Relaxed crystal structures

Y5Co2Te2 (Cmcm), relaxed in r2SCAN:
{"group": "Cmcm", "cell": {"a": 3.974, "b": 15.189, "c": 15.047}, "sites": [["Y", "4c", 0, 0.1039, 0.25], ["Y", "8f", 0, 0.2438, 0.6275], ["Y", "8f", 0, 0.4616, 0.1211], ["Co", "4c", 0, 0.3278, 0.25], ["Co", "4c", 0, 0.9031, 0.25], ["Te", "8f", 0, 0.1172, 0.0391]]}

YCo5 (Imma), relaxed in r2SCAN:
{"group": "Imma", "cell": {"a": 7.852, "b": 8.581, "c": 4.912}, "sites": [["Y", "4e", 0, 0.25, 0.7281], ["Co", "4c", 0.25, 0.25, 0.25], ["Co", "8f", 0.254, 0, 0], ["Co", "8h", 0, 0.0836, 0.2175]]}

YCo6 (I4/mmm), relaxed in r2SCAN:
{"group": "I4/mmm", "cell": {"a": 6.211, "c": 4.678}, "sites": [["Y", "2a", 0, 0, 0], ["Co", "4d", 0, 0.5, 0.25], ["Co", "8h", 0.3088, 0.3088, 0]]}

YCo6 (P42/mnm), relaxed in r2SCAN:
{"group": "P4_2/mnm", "cell": {"a": 6.919, "c": 3.898}, "sites": [["Y", "2b", 0, 0, 0.5], ["Co", "8i", 0.0975, 0.36, 0], ["Co", "4g", 0.2265, 0.7735, 0]]}

Co8Te (I4/mmm), relaxed in r2SCAN:
{"group": "I4/mmm", "cell": {"a": 7.704, "c": 3.597}, "sites": [["Te", "2a", 0, 0, 0], ["Co", "8h", 0.319, 0.319, 0], ["Co", "8i", 0.3468, 0, 0]]}

YCo6 (Pnnm), relaxed in r2SCAN:
{"group": "Pnnm", "cell": {"a": 6.659, "b": 7.209, "c": 3.919}, "sites": [["Y", "2a", 0, 0, 0], ["Co", "4g", 0.1415, 0.3915, 0], ["Co", "4g", 0.2548, 0.7041, 0], ["Co", "4g", 0.4253, 0.1513, 0]]}
